Relaxed surfaces of LiCu3TiS4 (P-43m)

Miller indices refer to the conventional cell with roughly a = 5.5 Å. A slab's termination, or an adsorbate's site, needn't be the most stable one. Unless it was free, the lattice is the bulk crystal's, which may come from another functional.

A (100) slab (9 Cu, 3 Li, 12 S and 3 Ti atoms), relaxed in r2SCAN with the first 11 atoms held:
27
Lattice="5.4739 0 0 0 5.4739 0 0 0 31.1218" pbc="T T F"
Li 0 0 12.824
Cu 2.737 2.737 12.824
S 1.425 1.425 14.249
S 4.049 4.049 14.249
Cu 2.737 0 15.561
Cu 0 2.737 15.561
Ti 2.737 2.737 15.561
S 4.049 1.425 16.873
S 1.425 4.049 16.873
Li 0 0 18.298
Cu 2.737 2.737 18.298
Li 0.819 4.653 8.368
S 1.408 1.423 8.802
S 4.049 4.063 8.802
Cu 0.003 2.697 10.13
Ti 2.748 2.723 10.062
Cu 2.775 5.469 10.13
S 4.04 1.431 11.423
S 1.432 4.04 11.401
S 1.417 1.415 19.729
S 4.06 4.058 19.73
Ti 2.738 2.736 21.01
Cu 0.001 2.735 21.075
Cu 2.738 5.472 21.074
S 4.071 1.401 22.377
S 1.403 4.069 22.377
Cu 2.733 2.731 23.495

A (100) slab (18 Cu, 6 Li, 24 S and 6 Ti atoms), relaxed in r2SCAN:
54
Lattice="5.4739 0 0 0 10.9478 0 0 0 31.1218" pbc="T T F"
Cu 2.747 8.183 7.64
Li 0.941 0.991 8.363
S 4.093 1.36 8.794
S 1.398 3.965 8.776
S 4.051 6.836 8.764
S 1.422 9.531 8.755
Ti 2.761 2.718 10.033
Cu 2.655 5.438 10.041
Cu 0.003 8.167 10.047
Ti 2.747 8.172 10.139
Cu 2.869 10.919 10.149
Cu 0.014 2.76 10.152
S 1.465 1.377 11.389
S 4.023 4.055 11.384
S 1.4 6.866 11.398
S 4.088 9.449 11.44
Cu 2.758 2.718 12.802
Li 5.456 5.417 12.823
Cu 2.727 8.151 12.847
Li 0.043 10.94 12.825
S 4.055 1.385 14.232
S 1.425 4.008 14.239
S 4.045 6.849 14.266
S 1.425 9.475 14.258
Ti 2.738 2.692 15.543
Cu 0.002 2.693 15.55
Cu 2.721 5.429 15.571
Ti 2.736 8.166 15.579
Cu 5.472 8.167 15.572
Cu 2.753 10.903 15.551
S 1.429 1.375 16.856
S 4.049 4.001 16.864
S 1.419 6.859 16.89
S 4.049 9.482 16.883
Cu 2.747 2.677 18.275
Li 5.431 5.466 18.297
Cu 2.716 8.192 18.32
Li 0.018 10.891 18.299
S 4.074 1.392 19.723
S 1.386 3.975 19.682
S 4.009 6.851 19.733
S 1.451 9.529 19.738
Ti 2.727 2.698 20.983
Cu 2.605 5.445 20.973
Cu 5.46 8.234 20.969
Cu 5.471 2.693 21.075
Ti 2.713 8.192 21.089
Cu 2.819 10.911 21.08
S 1.381 6.834 22.328
S 4.076 9.439 22.346
S 1.422 1.362 22.358
S 4.052 4.057 22.367
Li 4.533 6.465 22.758
Cu 2.727 2.709 23.482

A (100) slab (18 Cu, 6 Li, 24 S and 6 Ti atoms), relaxed in r2SCAN with the first 18 atoms held:
54
Lattice="5.4739 0 0 0 10.9478 0 0 0 29.6971" pbc="T T F"
S 4.049 1.425 12.824
S 1.425 4.049 12.824
S 4.049 6.899 12.824
S 1.425 9.523 12.824
Cu 2.737 0 14.136
Cu 0 2.737 14.136
Ti 2.737 2.737 14.136
Cu 2.737 5.474 14.136
Cu 0 8.211 14.136
Ti 2.737 8.211 14.136
S 1.425 1.425 15.448
S 4.049 4.049 15.448
S 1.425 6.899 15.448
S 4.049 9.523 15.448
Li 0 0 16.873
Cu 2.737 2.737 16.873
Li 0 5.474 16.873
Cu 2.737 8.211 16.873
S 4.102 1.372 7.499
S 1.371 4.103 7.499
S 4.102 6.845 7.499
S 1.371 9.577 7.499
Ti 2.737 2.737 8.631
Ti 2.737 8.211 8.631
Cu 2.737 0 8.652
Cu 0 2.737 8.652
Cu 2.737 5.474 8.653
Cu 0 8.211 8.652
S 1.435 1.435 10.001
S 4.039 4.039 10.001
S 1.435 6.909 10.001
S 4.039 9.513 10.001
Li 0 0 11.269
Li 0 5.474 11.269
Cu 2.737 2.737 11.396
Cu 2.737 8.211 11.396
S 4.067 1.43 18.35
S 1.404 4.044 18.347
S 4.049 6.868 18.333
S 1.428 9.555 18.33
Ti 2.734 2.737 19.613
Cu 0.001 8.215 19.581
Ti 2.738 8.212 19.588
Cu 5.471 2.739 19.684
Cu 2.679 5.48 19.653
Cu 2.786 10.945 19.659
S 1.412 1.406 21.04
S 4.055 4.07 21.04
S 1.449 6.948 21.067
S 4.019 9.479 21.07
Li 4.675 6.328 21.656
Li 0.769 10.123 21.717
Cu 2.735 2.737 22.165
Cu 2.711 8.235 22.353

A (111) slab (12 Cu, 4 Li, 16 S and 4 Ti atoms), relaxed in r2SCAN with the first 18 atoms held:
36
Lattice="7.7413 0 0 3.8706 6.7042 0 0 0 25.7613" pbc="T T F"
Ti 7.741 4.469 10.51
S 7.741 2.327 11.268
S 5.885 5.541 11.268
S 9.597 5.541 11.268
S 3.871 2.235 11.398
Li 0 0 12.091
Cu 3.871 0 12.091
Cu 1.935 3.352 12.091
Cu 5.806 3.352 12.091
Ti 3.871 2.235 13.671
S 3.871 0.092 14.428
S 2.015 3.306 14.428
S 5.726 3.306 14.428
S 0 0 14.558
Cu 1.935 1.117 15.251
Cu 5.806 1.117 15.251
Cu 3.871 4.469 15.251
Li 7.741 4.469 15.251
Ti 0 0 7.363
S 1.812 1.046 8.074
S 5.929 1.046 8.074
S 3.871 4.612 8.074
S 7.741 4.469 8.247
Li 3.871 2.235 8.942
Cu 7.741 2.222 8.922
Cu 5.795 5.593 8.922
Cu 9.687 5.593 8.922
Ti 0 0 16.83
Li 3.871 2.235 17.269
S 1.857 1.072 17.603
S 5.884 1.072 17.603
S 3.871 4.56 17.603
Cu 7.741 2.334 17.91
S 7.741 4.469 17.865
Cu 5.892 5.537 17.91
Cu 9.59 5.537 17.91

A (211) slab (15 Cu, 5 Li, 20 S and 5 Ti atoms), relaxed in r2SCAN with the first 14 atoms held:
45
Lattice="7.7413 0 0 0 9.4811 0 0 0 25.8736" pbc="T T F"
Li 0 3.16 11.819
Cu 3.871 3.16 11.819
S 0 5.628 11.819
Ti 0 7.901 11.819
S 3.871 5.498 11.911
Cu 1.935 6.321 12.937
Cu 5.806 6.321 12.937
S 1.856 8.659 12.891
S 5.885 8.659 12.891
Cu 0 0 14.054
Li 3.871 0 14.054
S 0 2.338 14.146
S 3.871 2.468 14.054
Ti 3.871 4.741 14.054
S 0 2.664 7.229
Ti 0 4.873 7.312
S 3.871 2.448 7.396
Cu 1.975 3.288 8.366
Cu 5.766 3.288 8.366
S 1.812 5.573 8.368
S 5.929 5.573 8.368
Li 0 1.494 9.302
Ti 3.871 1.559 9.437
Cu 0 6.294 9.588
Li 3.871 6.362 9.569
S 3.871 8.784 9.577
S 0 8.634 9.678
S 2.012 2.34 10.589
S 5.729 2.34 10.589
Cu 1.99 9.45 10.705
Cu 5.751 9.45 10.705
S 2.025 5.518 15.134
S 5.716 5.518 15.134
Cu 1.947 3.173 15.176
Cu 5.795 3.173 15.176
Li 0 6.768 15.21
Cu 3.871 6.635 15.834
Ti 0 1.653 16.303
S 0 8.851 16.331
S 3.871 8.668 16.517
Cu 2.032 0.207 16.955
Cu 5.709 0.207 16.955
S 1.9 2.432 17.395
S 5.842 2.432 17.395
Cu 0 3.087 18.315

A (311) slab (21 Cu, 7 Li, 28 S and 7 Ti atoms), relaxed in r2SCAN with the first 26 atoms held:
63
Lattice="7.7413 0 0 3.8706 12.8375 0 0 0 27.9036" pbc="T T F"
Cu 3.871 2.334 12.301
Li 7.741 2.334 12.301
Cu 5.806 8.753 12.301
Cu 9.677 8.753 12.301
S 7.741 4.764 12.731
S 5.726 11.063 12.663
S 9.756 11.063 12.663
S 3.871 4.62 12.799
Ti 7.741 7.002 13.127
Cu 1.935 5.252 13.952
Cu 5.806 5.252 13.952
Cu 3.871 11.67 13.952
Li 7.741 11.67 13.952
S 5.885 7.562 14.314
S 9.597 7.562 14.314
S 7.741 1.119 14.449
S 3.871 1.263 14.381
Ti 3.871 3.501 14.777
Cu 1.935 1.751 15.602
Cu 5.806 1.751 15.602
Li 3.871 8.169 15.602
Cu 7.741 8.169 15.602
S 2.015 4.061 15.964
S 5.726 4.061 15.964
S 3.871 10.599 16.032
S 7.741 10.455 16.1
S 7.741 2.706 7.688
S 3.871 2.465 7.828
Ti 7.741 4.866 8.146
Cu 1.969 3.118 8.915
Cu 5.773 3.118 8.915
S 1.811 5.364 9.318
S 5.93 5.364 9.318
S 7.741 11.85 9.363
Li 7.741 1.157 9.498
S 3.871 11.643 9.485
Ti 3.871 1.248 9.689
Li 3.871 5.876 10.631
Cu 5.809 12.3 10.604
Cu 9.674 12.3 10.604
Cu 7.741 5.814 10.654
S 2.005 1.799 10.949
S 5.737 1.799 10.949
S 7.741 8.102 11.146
S 3.871 8.255 11.141
Li 7.741 10.461 11.218
Ti 3.871 10.482 11.402
Li 7.741 5.304 16.254
Ti 3.871 12.832 16.412
Cu 3.871 5.045 16.853
Cu 5.799 11.121 17.274
Cu 9.684 11.121 17.274
S 1.886 0.59 17.629
S 5.855 0.59 17.629
S 7.741 7.15 17.734
S 3.871 6.928 17.885
Ti 7.741 9.404 18.1
Cu 5.708 7.865 18.491
Cu 9.775 7.865 18.491
Cu 7.741 1.073 18.65
S 5.841 9.978 19.316
S 9.642 9.978 19.316
Cu 7.741 10.465 20.328
